Relaxed structures from a DFT study of these cases:
- an O vacancy with added 2 H near the interface of amorphous Al2O3 on amorphous InGaZnO4
- an O vacancy near the interface of amorphous Al2O3 on amorphous InGaZnO4

They can include metastable forms and reference structures, such as a clean host or a free molecule. Learned potentials proposed many of the starting structures, and made any amorphous part.

A periodic cell (Al52Ga20H2In20O157Zn20, charge +2), relaxed in r2SCAN:
271
Lattice="11 0 0 0 11 0 0 0 25.6374" pbc="T T T"
Ga 8.413 3.779 0.152
O 0.394 10.008 0.24
In 2.584 3.96 0.478
Zn 3.605 0.579 0.727
O 5.869 7.17 0.787
In 9.563 9.005 0.977
O 9.143 5.233 1.081
In 0.08 6.176 1.135
In 3.684 7.535 1.106
Zn 7.744 0.911 1.206
O 5.837 3.242 1.196
Ga 5.723 5.26 1.152
O 1.505 7.797 1.185
O 3.871 5.415 1.292
O 8.92 2.587 1.58
Zn 10.878 3 1.559
O 3.436 9.84 1.602
O 0.374 1.094 1.71
O 3.099 2.244 1.654
Zn 1.556 9.722 1.886
O 0.932 4.475 2.168
O 8.849 10.608 2.226
O 6.083 0.367 2.293
O 9.671 7.522 2.482
Ga 5.761 2.152 2.618
O 6.434 5.512 2.917
Zn 8.483 5.788 2.897
Ga 10.386 0.318 3.036
O 4.304 7.677 3.125
Ga 2.792 2.047 3.442
O 0.37 9.742 3.449
Zn 8.854 2.904 3.553
In 4.232 9.845 3.556
O 1.043 6.713 3.682
O 7.146 2.167 3.877
O 4.553 2.67 3.927
Zn 4.975 4.705 4.029
Ga 1.301 4.866 3.977
Ga 10.726 7.972 3.955
O 2.826 0.341 4.073
O 9.374 4.583 4.243
In 7.32 10.972 4.172
Zn 2.862 7.097 4.293
In 6.055 7.324 4.306
O 10.038 1.448 4.426
O 1.558 2.999 4.359
O 6.012 9.399 4.45
O 3.176 5.168 4.57
O 7.946 6.923 5.007
Zn 1.554 10.187 5.043
O 2.922 8.838 5.119
O 8.759 10.076 5.403
Ga 5.671 2.446 5.553
O 6.14 4.249 5.571
Zn 0.105 2.978 5.691
O 10.646 8.152 5.747
O 6.508 0.887 5.95
O 0.834 4.933 5.905
In 8.279 5.011 5.96
O 5.025 6.833 6.112
In 2.763 4.086 6.428
In 9.738 0.556 6.463
O 4.091 2.353 6.612
In 8.664 8.267 6.601
Zn 0.271 6.563 6.743
O 0.794 10.769 6.721
In 3.851 8.298 6.945
O 9.671 2.636 6.977
Zn 2.695 0.946 7.136
O 1.46 2.548 7.191
O 4.093 10.4 7.316
Zn 5.635 5.405 7.377
O 9.396 6.321 7.382
O 1.727 7.702 7.598
In 6.305 10.833 7.694
O 7.426 4.449 7.789
O 7.01 8.826 7.783
Ga 0.79 9.313 7.895
O 8.402 0.42 8.116
O 3.979 4.533 8.068
In 8.059 2.566 8.499
O 6.044 1.893 8.636
Ga 4.373 2.723 8.577
O 10.078 9.039 8.572
In 0.23 3.049 8.822
Zn 8.529 5.524 9.021
O 3.294 1.171 9.131
O 4.167 8.325 9.056
Ga 3.836 10.217 9.236
O 5.907 6.116 9.261
O 1.913 9.763 9.352
O 10.916 1.104 9.511
O 9.428 3.814 9.633
Zn 2.221 7.595 9.575
In 6.286 8.147 9.646
O 5.663 10.4 9.819
O 1.703 3.87 10.011
In 9.312 10.937 9.975
Zn 1.606 0.517 10.121
Ga 9.965 7.893 10.092
O 8.292 7.071 10.213
Ga 4.659 5.282 10.309
O 0.455 6.897 10.333
O 4.529 3.411 10.399
Zn 6.078 1.296 10.553
O 8.032 1.527 10.559
O 3.169 6.399 10.76
Ga 2.878 2.979 11.217
O 9.735 9.365 11.251
In 1.191 5.301 11.566
O 2.169 1.368 11.709
In 9.174 2.854 11.704
O 3.378 9.364 11.802
Zn 7.507 6.273 11.947
O 5.414 5.926 11.999
Ga 4.207 7.506 11.953
O 5.883 8.483 11.95
O 5.183 1.226 12.232
O 10.967 3.624 12.245
O 8.11 4.536 12.392
Zn 5.007 10.326 12.352
O 2.817 4.211 12.556
O 10.079 1.053 12.728
Ga 0.899 1.247 13.015
Ga 9.784 8.943 13.043
O 8.294 7.746 13.207
Ga 2.285 9.133 13.295
Zn 4.34 4.902 13.409
O 0.542 8.28 13.35
O 3.256 7.37 13.501
O 0.575 5.591 13.59
Ga 5.891 2.044 13.677
O 7.744 2.178 13.74
Ga 6.677 8.434 13.744
O 1.474 10.729 13.908
O 5.848 3.849 14.04
Al 0.071 3.968 14.035
Al 7.736 4.044 14.042
O 6.243 10.184 14.064
O 0.949 2.454 14.353
O 9.486 9.959 14.534
Al 0.665 6.978 14.561
In 9.296 1.106 14.75
O 9.433 3.753 14.822
O 7.471 5.554 15.051
O 3.086 9.238 15.117
O 5.757 7.599 15.234
Al 3.622 7.51 15.314
O 5.313 1.452 15.378
O 4.105 5.702 15.36
O 10.213 7.239 15.505
Al 1.884 10.416 15.636
O 1.947 6.785 15.719
Al 6.194 10.937 15.657
Al 5.817 5.681 15.81
O 3.06 3.404 15.865
Al 9.83 8.962 15.941
O 0.651 4.267 16.009
Al 8.682 6.487 15.986
Al 1.415 2.508 16.083
Al 2.403 5.054 16.072
O 7.839 0.342 16.215
O 2.219 0.957 16.328
Al 4.601 2.767 16.407
O 8.229 8.235 16.367
O 0.422 9.63 16.429
O 10.554 1.9 16.556
Al 9.869 3.629 16.645
O 5.752 4.103 16.798
O 5.561 9.756 16.812
Al 6.546 8.216 16.917
O 8.996 5.197 17.178
O 8.128 2.858 17.25
O 3.932 7.675 17.281
O 6.665 6.383 17.385
Al 7.322 4.378 17.585
Al 7.926 1.198 17.758
Al 4.195 9.316 17.828
O 2.701 10.116 17.771
O 4.28 1.897 17.908
O 2.364 5.259 17.857
Al 2.621 1.021 18.137
O 1.571 2.579 18.066
Al 0.949 9.541 18.142
Al 2.732 6.89 18.333
O 10.412 3.626 18.519
Al 10.907 1.817 18.58
O 6.514 0.573 18.656
O 1.317 7.875 18.689
O 6.811 8.508 18.716
O 0.858 0.206 18.841
O 9.326 0.889 18.794
Al 1.234 4.247 18.802
O 10.226 9.107 18.779
Al 7.271 6.795 19.121
O 7.508 4.727 19.326
Al 5.099 1.523 19.435
Al 9.457 4.975 19.372
O 9.015 6.768 19.372
Al 10.676 7.476 19.512
O 0.254 5.669 19.638
O 4.613 9.368 19.629
Al 6.435 10.005 19.745
Al 9.523 10.406 19.718
O 3.337 0.871 19.912
O 3.61 6.72 19.862
O 2.228 4.084 20.32
O 0.537 1.965 20.432
O 5.92 2.854 20.418
O 6.065 6.422 20.377
O 8.019 10.2 20.528
Al 1.05 0.246 20.698
Al 4.925 7.78 20.694
Al 6.194 4.659 20.756
O 5.602 0.374 20.893
O 2.098 9.744 20.865
Al 3.085 5.475 20.992
Al 3.808 10.468 20.966
O 9.626 4.553 21.091
O 10.47 10.526 21.158
O 10.92 7.647 21.299
Al 1.525 2.921 21.471
O 6.228 8.788 21.505
Al 0.154 5.58 21.628
Al 6.514 1.715 21.727
Al 1.739 8.167 21.736
O 4.503 4.719 21.764
O 1.867 6.332 21.906
O 3.679 8.187 21.986
Al 7.646 9.579 22.116
O 8.213 2.148 22.204
O 7.185 4.759 22.3
Al 8.74 3.865 22.387
O 1.152 0.509 22.543
O 2.899 2.402 22.487
O 0.689 3.978 22.54
O 3.955 10.849 22.798
Al 4.24 3.417 22.942
Al 10.735 10.412 22.891
O 9.096 9.048 23.012
O 7.116 0.033 23.14
O 5.677 2.399 23.126
O 10.335 5.947 23.201
Al 10.265 7.673 23.248
O 0.771 8.864 23.295
Al 2.62 0.87 23.358
Al 4.222 8.063 23.625
Al 6.705 5.662 23.716
Al 8.416 1.262 23.758
O 5.392 6.765 23.816
Al 5.419 10.87 23.865
O 9.307 3.724 24.085
O 9.974 0.494 24.162
Al 0.082 4.262 24.167
H 7.744 6.897 24.22
O 5.423 9.187 24.347
H 8.351 9.197 24.522
O 4.144 3.602 24.679
O 2.911 8.101 24.755
O 2.179 0.678 25.001
Al 6.502 7.936 25.019
O 7.54 1.949 25.136
Al 5.712 2.649 25.073
O 6.752 4.586 25.118
O 10.483 7.701 25.137
Al 1.181 8.479 25.114
O 5.098 0.938 25.196
O 1.158 5.236 25.193
O 0.462 2.74 25.272
O 7.866 9.106 25.388
Al 0.478 0.902 25.506

A periodic cell (Al52Ga20H2In20O157Zn20), relaxed in r2SCAN:
271
Lattice="11 0 0 0 11 0 0 0 25.6374" pbc="T T T"
O 0.347 9.923 0.193
Ga 8.345 3.778 0.276
In 2.615 3.962 0.53
Zn 3.638 0.541 0.741
O 5.859 7.22 0.784
In 9.527 8.938 0.955
O 9.085 5.248 1.101
In 0.041 6.117 1.111
In 3.659 7.559 1.112
O 1.457 7.735 1.125
Zn 7.746 0.866 1.172
O 5.878 3.275 1.179
Ga 5.733 5.308 1.152
O 3.88 5.445 1.266
O 8.987 2.546 1.587
O 3.402 9.807 1.614
O 0.405 0.972 1.728
O 3.123 2.213 1.661
Zn 10.951 2.882 1.656
Zn 1.515 9.657 1.866
O 0.966 4.44 2.118
O 6.082 0.385 2.236
O 8.84 10.562 2.195
O 9.677 7.484 2.466
Ga 5.76 2.161 2.597
O 6.426 5.514 2.908
Zn 8.476 5.807 2.966
Ga 10.359 0.237 3.056
O 4.278 7.657 3.132
Ga 2.8 2.024 3.462
O 0.376 9.684 3.452
Zn 8.87 2.874 3.574
In 4.189 9.817 3.593
O 1.048 6.675 3.65
O 7.138 2.173 3.859
O 4.554 2.669 3.919
Zn 4.986 4.705 4.044
Ga 1.294 4.839 3.969
Ga 10.726 7.924 3.957
O 2.825 0.337 4.137
In 7.309 10.964 4.149
O 9.424 4.559 4.233
O 1.491 2.968 4.283
Zn 2.856 7.064 4.321
In 6.054 7.318 4.314
O 10.032 1.413 4.41
O 6.001 9.392 4.429
O 3.172 5.131 4.57
O 7.969 6.883 4.971
O 2.901 8.808 5.143
Zn 1.524 10.155 5.063
O 8.759 10.054 5.37
Ga 5.681 2.447 5.545
O 6.16 4.246 5.572
Zn 0.125 2.968 5.697
O 10.664 8.133 5.749
O 6.494 0.874 5.931
O 0.849 4.93 5.908
In 8.324 4.974 5.97
O 5.019 6.817 6.117
In 9.734 0.544 6.441
In 2.779 4.135 6.481
O 4.101 2.387 6.62
In 8.658 8.253 6.574
O 0.8 10.774 6.747
Zn 0.278 6.553 6.769
O 9.675 2.651 6.97
In 3.851 8.286 6.969
Zn 2.708 0.948 7.104
O 1.482 2.562 7.188
O 4.102 10.399 7.33
Zn 5.67 5.407 7.372
O 9.4 6.322 7.393
O 1.727 7.692 7.632
In 6.301 10.835 7.69
O 7.43 4.444 7.801
O 7.01 8.832 7.779
Ga 0.793 9.311 7.912
O 8.397 0.427 8.101
O 4.012 4.55 8.13
In 8.068 2.563 8.498
O 6.047 1.882 8.638
Ga 4.381 2.712 8.585
O 10.083 9.05 8.613
In 0.231 3.065 8.806
Zn 8.525 5.533 9.024
O 3.282 1.184 9.127
O 4.172 8.33 9.084
Ga 3.831 10.227 9.246
O 5.936 6.127 9.263
O 1.915 9.773 9.375
O 10.881 1.164 9.607
O 9.432 3.828 9.642
Zn 2.225 7.613 9.603
In 6.306 8.16 9.646
O 5.638 10.416 9.877
In 9.3 10.908 9.949
O 1.715 3.868 10.017
Zn 1.591 0.542 10.102
Ga 9.974 7.892 10.119
O 8.305 7.066 10.243
Ga 4.653 5.276 10.253
O 4.55 3.398 10.42
O 0.473 6.911 10.382
Zn 6.084 1.322 10.565
O 8.036 1.522 10.571
O 3.177 6.385 10.766
Ga 2.889 2.973 11.216
O 9.755 9.366 11.285
In 1.213 5.301 11.571
O 2.185 1.36 11.713
In 9.21 2.855 11.666
O 3.386 9.346 11.812
Zn 7.505 6.247 11.934
O 5.422 5.914 11.985
Ga 4.219 7.492 11.952
O 5.891 8.475 11.979
O 5.193 1.231 12.26
O 10.986 3.633 12.253
Zn 5.04 10.324 12.286
O 8.126 4.516 12.405
O 2.818 4.191 12.574
O 10.091 1.077 12.767
Ga 0.916 1.253 13.014
Ga 9.788 8.922 13.06
O 8.306 7.718 13.244
Ga 2.298 9.128 13.299
Zn 4.361 4.89 13.371
O 0.555 8.283 13.394
O 3.267 7.36 13.509
O 0.599 5.593 13.613
Ga 5.897 2.046 13.701
Ga 6.689 8.434 13.744
O 7.744 2.175 13.804
O 1.497 10.734 13.909
Al 0.093 3.967 14.031
O 5.859 3.861 14.062
Al 7.763 4.03 14.053
O 6.276 10.185 14.075
O 0.983 2.462 14.356
O 9.491 9.945 14.55
Al 0.678 6.976 14.59
In 9.309 1.088 14.756
O 9.462 3.772 14.83
O 7.495 5.527 15.084
O 3.098 9.232 15.13
O 5.762 7.582 15.234
Al 3.636 7.503 15.313
O 5.323 1.445 15.404
O 4.107 5.694 15.361
O 10.232 7.234 15.55
Al 1.902 10.424 15.629
O 1.962 6.785 15.746
Al 6.216 10.933 15.662
Al 5.819 5.655 15.787
O 3.076 3.396 15.877
O 0.676 4.266 16.026
Al 8.69 6.489 16.006
Al 9.838 8.963 15.962
Al 1.432 2.507 16.085
Al 2.428 5.049 16.074
O 7.858 0.335 16.229
O 2.241 0.959 16.335
Al 4.608 2.754 16.427
O 8.23 8.232 16.377
O 0.437 9.645 16.419
O 10.571 1.893 16.546
Al 9.891 3.624 16.635
O 5.746 4.095 16.804
O 5.565 9.751 16.805
Al 6.539 8.202 16.908
O 8.135 2.874 17.24
O 9.02 5.202 17.211
O 3.943 7.671 17.291
O 6.67 6.371 17.374
Al 7.312 4.388 17.576
Al 7.931 1.213 17.756
Al 4.2 9.315 17.823
O 2.713 10.128 17.78
O 4.29 1.908 17.942
O 2.398 5.25 17.862
O 1.587 2.581 18.073
Al 0.959 9.56 18.129
Al 2.634 1.03 18.152
Al 2.722 6.894 18.326
O 10.436 3.621 18.48
O 6.518 0.587 18.637
Al 10.916 1.823 18.581
O 1.313 7.896 18.66
O 6.783 8.5 18.708
O 10.215 9.126 18.735
O 0.859 0.213 18.835
O 9.333 0.906 18.786
Al 1.233 4.257 18.783
Al 7.245 6.789 19.122
O 7.488 4.75 19.31
Al 9.453 4.995 19.264
O 8.995 6.791 19.351
Al 5.129 1.549 19.468
O 0.248 5.709 19.549
Al 10.66 7.495 19.464
O 4.596 9.373 19.623
Al 6.418 10.012 19.728
Al 9.52 10.417 19.699
O 3.301 0.901 19.932
O 3.557 6.734 19.881
O 0.526 1.963 20.429
O 2.16 4.114 20.354
O 6.024 6.417 20.363
O 5.956 2.852 20.463
O 8.01 10.208 20.491
Al 1.057 0.249 20.695
Al 4.904 7.787 20.695
Al 6.206 4.655 20.773
O 5.587 0.387 20.858
O 9.671 4.484 20.935
O 2.098 9.745 20.858
Al 3.808 10.498 20.949
Al 3.045 5.495 21.022
O 10.469 10.529 21.135
O 10.899 7.656 21.251
Al 1.471 2.932 21.489
O 6.217 8.801 21.485
Al 0.077 5.591 21.552
Al 1.706 8.176 21.733
Al 6.599 1.686 21.813
O 4.471 4.728 21.768
O 1.785 6.319 21.933
O 3.648 8.162 21.986
Al 7.604 9.665 22.104
O 8.26 2.334 22.228
O 7.214 4.871 22.297
Al 8.86 4.153 22.412
O 1.135 0.51 22.536
O 2.837 2.438 22.54
O 0.578 3.972 22.561
O 3.943 10.874 22.769
O 9.896 5.929 22.939
Al 10.686 10.419 22.881
O 7.03 0.136 23.007
Al 4.221 3.429 22.952
O 9.068 9.122 22.988
O 5.671 2.451 23.13
Al 10.147 7.655 23.174
O 0.719 8.846 23.253
Al 2.602 0.857 23.364
Al 4.2 8.096 23.623
Al 6.693 5.729 23.721
Al 8.717 1.735 23.834
O 5.361 6.8 23.82
Al 5.421 10.919 23.826
O 9.373 3.556 24.136
O 10.025 0.565 24.166
H 7.706 6.98 24.228
Al 0.179 3.956 24.262
O 5.402 9.232 24.321
H 8.308 9.313 24.51
O 4.134 3.621 24.69
O 2.878 8.101 24.729
O 2.202 0.55 25
O 10.446 7.609 25.033
Al 6.478 7.995 25.017
O 7.545 2.002 25.149
Al 5.713 2.666 25.057
O 6.771 4.636 25.098
O 1.097 5.151 25.144
Al 1.132 8.415 25.058
O 5.089 0.963 25.174
O 0.566 2.592 25.326
O 7.834 9.177 25.372
Al 0.512 0.773 25.536

A periodic cell (Al52Ga20H2In20O157Zn20), relaxed in r2SCAN:
271
Lattice="11 0 0 0 11 0 0 0 25.6374" pbc="T T T"
O 0.247 9.927 0.213
Ga 8.29 3.757 0.309
In 2.586 3.965 0.52
O 5.58 7.23 0.542
Zn 7.031 0.398 0.747
Zn 3.561 0.545 0.702
H 7.935 7.564 0.744
In 9.227 8.937 0.982
O 5.856 3.258 1.134
O 9.084 5.229 1.131
Ga 5.697 5.371 1.06
In 3.557 7.549 1.107
In 10.992 6.149 1.165
O 1.425 7.752 1.179
O 3.845 5.4 1.358
O 9.038 2.586 1.591
Zn 10.942 2.91 1.644
O 3.314 9.836 1.624
O 0.395 0.968 1.746
O 3.1 2.215 1.652
Zn 1.419 9.712 1.845
O 0.95 4.464 2.185
O 5.81 0.331 2.344
O 8.739 10.535 2.433
Ga 5.768 2.165 2.556
O 9.726 7.486 2.57
O 6.421 5.609 2.835
Zn 8.484 5.841 2.927
Ga 10.305 0.271 3.043
O 4.329 7.722 3.103
Ga 2.834 2.046 3.447
Zn 8.844 2.891 3.492
O 0.387 9.748 3.515
In 4.261 9.902 3.508
O 1.112 6.728 3.742
O 7.133 2.129 3.812
O 4.582 2.726 3.886
Zn 5.001 4.736 3.942
Ga 1.359 4.886 3.977
Ga 10.781 7.982 3.99
In 7.368 10.952 4.124
O 2.914 0.393 4.188
O 9.354 4.553 4.257
Zn 2.923 7.126 4.307
In 6.058 7.359 4.303
O 10.063 1.453 4.445
O 1.615 3.017 4.369
O 6.018 9.427 4.48
O 3.224 5.188 4.58
O 7.934 6.92 5.024
Zn 1.591 10.219 5.033
O 2.955 8.862 5.134
Ga 5.724 2.459 5.484
O 6.171 4.272 5.511
O 8.747 10.064 5.472
Zn 0.112 2.978 5.655
O 10.67 8.144 5.794
O 6.607 0.936 5.945
O 0.857 4.921 5.911
In 8.277 5.005 5.955
O 5.051 6.856 6.121
In 9.761 0.557 6.446
In 2.796 4.064 6.398
O 4.156 2.353 6.589
In 8.673 8.252 6.602
Zn 0.289 6.543 6.745
O 0.815 10.769 6.729
In 3.87 8.319 6.942
O 9.725 2.634 7.008
Zn 2.741 0.953 7.093
O 1.497 2.533 7.175
O 4.143 10.425 7.309
Zn 5.646 5.413 7.355
O 9.403 6.309 7.394
O 1.746 7.696 7.615
In 6.351 10.836 7.655
O 7.417 4.434 7.781
O 7.04 8.829 7.808
Ga 0.805 9.304 7.879
O 4.006 4.53 8.045
O 8.439 0.422 8.12
In 8.08 2.553 8.485
O 6.075 1.878 8.648
Ga 4.418 2.725 8.551
O 10.111 9.051 8.621
In 0.247 3.046 8.799
Zn 8.519 5.516 9.018
O 4.185 8.348 9.05
O 3.319 1.19 9.131
Ga 3.867 10.248 9.215
O 5.931 6.129 9.254
O 1.943 9.783 9.338
O 10.937 1.133 9.579
O 9.422 3.801 9.621
Zn 2.255 7.634 9.582
In 6.296 8.162 9.659
O 5.686 10.4 9.813
O 1.718 3.894 9.983
In 9.354 10.905 9.955
Zn 1.635 0.52 10.142
Ga 9.986 7.892 10.127
O 8.319 7.061 10.226
Ga 4.693 5.289 10.311
O 4.559 3.421 10.376
O 0.498 6.933 10.377
Zn 6.107 1.268 10.557
O 8.061 1.476 10.577
O 3.205 6.418 10.751
Ga 2.898 2.993 11.17
O 9.763 9.364 11.293
In 1.257 5.341 11.571
O 2.186 1.402 11.725
In 9.182 2.829 11.68
O 3.379 9.363 11.834
O 5.441 5.926 11.998
Zn 7.523 6.256 11.953
Ga 4.226 7.508 11.972
O 5.894 8.488 11.953
O 5.229 1.222 12.246
O 10.949 3.705 12.15
O 8.131 4.514 12.389
Zn 5.007 10.327 12.381
O 2.86 4.232 12.505
O 10.142 1.125 12.795
Ga 0.967 1.291 13.087
Ga 9.798 8.905 13.081
O 8.3 7.724 13.2
Ga 2.286 9.121 13.326
Zn 4.361 4.894 13.419
O 0.554 8.255 13.413
O 3.265 7.343 13.506
Ga 5.931 2.036 13.7
O 0.643 5.573 13.658
O 7.788 2.185 13.8
Ga 6.694 8.426 13.759
Al 0.006 3.979 13.898
O 1.516 10.754 13.933
O 5.876 3.842 14.011
Al 7.762 4.055 14.053
O 6.256 10.181 14.062
O 1.018 2.614 14.343
Al 0.669 6.959 14.646
O 9.482 9.91 14.564
In 9.304 1.04 14.785
O 9.482 3.866 14.83
O 7.468 5.566 15.038
O 3.104 9.223 15.105
O 5.741 7.6 15.214
O 4.135 5.687 15.345
Al 3.657 7.502 15.323
O 5.32 1.439 15.386
O 10.213 7.212 15.588
Al 1.94 10.425 15.674
Al 6.189 10.916 15.668
Al 5.833 5.667 15.829
O 1.986 6.762 15.758
O 3.07 3.392 15.867
Al 8.657 6.461 16.044
Al 9.825 8.952 16.023
Al 1.391 2.521 16.111
Al 2.489 5.048 16.124
O 7.836 0.27 16.226
O 2.232 0.992 16.319
O 10.527 1.867 16.405
Al 4.589 2.734 16.436
O 0.701 4.259 16.391
O 8.197 8.218 16.355
O 0.447 9.649 16.386
Al 9.838 3.561 16.669
O 5.741 4.077 16.784
O 5.531 9.742 16.793
Al 6.517 8.206 16.926
O 8.073 2.779 17.208
O 8.92 5.122 17.201
O 3.97 7.667 17.292
O 6.639 6.379 17.366
Al 7.282 4.284 17.623
O 2.715 10.141 17.698
Al 7.908 1.13 17.772
O 4.28 1.896 17.948
O 2.594 5.22 17.895
Al 4.194 9.31 17.855
O 1.525 2.527 18.119
Al 0.962 9.559 18.101
Al 2.616 1.025 18.168
Al 2.75 6.889 18.343
O 10.276 3.468 18.526
Al 1.116 4.313 18.489
O 6.491 0.52 18.648
O 1.363 7.924 18.577
O 10.184 9.075 18.609
Al 10.891 1.783 18.739
O 6.761 8.495 18.706
O 9.329 0.804 18.767
O 0.862 0.177 18.863
O 0.089 5.733 18.883
Al 7.194 6.777 19.139
Al 9.44 5.013 19.222
O 7.46 4.706 19.333
Al 10.671 7.415 19.286
O 8.925 6.804 19.358
Al 5.111 1.484 19.484
O 4.562 9.328 19.637
Al 9.479 10.299 19.678
Al 6.39 9.954 19.789
O 3.308 0.845 19.924
O 3.451 6.776 19.968
O 1.822 4.262 20.308
O 5.939 6.371 20.332
O 0.451 1.874 20.52
O 5.983 2.779 20.452
O 7.992 10.171 20.529
Al 1.015 0.162 20.737
Al 6.147 4.607 20.775
Al 4.855 7.748 20.77
O 5.558 0.328 20.877
O 2.068 9.698 20.851
O 9.765 4.653 20.95
Al 2.953 5.447 21.003
O 0.089 7.442 21.025
Al 3.774 10.426 20.987
O 10.447 10.391 21.106
Al 1.336 3.003 21.458
O 6.216 8.755 21.465
O 4.365 4.537 21.577
Al 1.707 8.11 21.728
Al 6.575 1.644 21.824
Al 0.109 5.673 21.755
O 3.635 8.277 22.034
O 1.857 6.264 22.124
O 8.242 2.352 22.228
Al 7.577 9.618 22.158
O 7.181 4.886 22.304
Al 8.836 4.178 22.381
O 2.708 2.436 22.494
O 1.075 0.361 22.571
O 0.502 3.979 22.639
O 3.908 10.915 22.801
Al 4.138 3.391 22.909
Al 10.587 10.331 22.88
O 6.981 0.128 22.992
O 9.056 9.097 22.995
O 5.61 2.437 23.122
O 9.872 5.992 23.053
Al 2.518 0.851 23.34
O 0.599 8.711 23.264
O 4.981 6.398 23.495
Al 9.995 7.664 23.464
Al 6.553 5.807 23.696
Al 4.186 7.913 23.667
Al 8.692 1.757 23.849
Al 5.392 10.788 23.802
O 10.003 0.589 24.146
H 7.42 7.23 24.082
O 9.321 3.577 24.156
Al 0.111 3.961 24.328
O 5.436 9.079 24.259
O 4.058 3.51 24.678
O 2.824 8.115 24.749
O 2.148 0.57 24.997
Al 5.67 2.621 25.009
O 7.486 2.042 25.14
O 6.763 4.772 25.139
Al 1.077 8.43 25.095
O 5.179 0.834 25.231
O 1.042 5.155 25.211
O 10.381 7.62 25.205
Al 6.689 8.297 25.344
O 0.544 2.594 25.357
Al 0.431 0.762 25.517
O 7.594 9.799 25.586
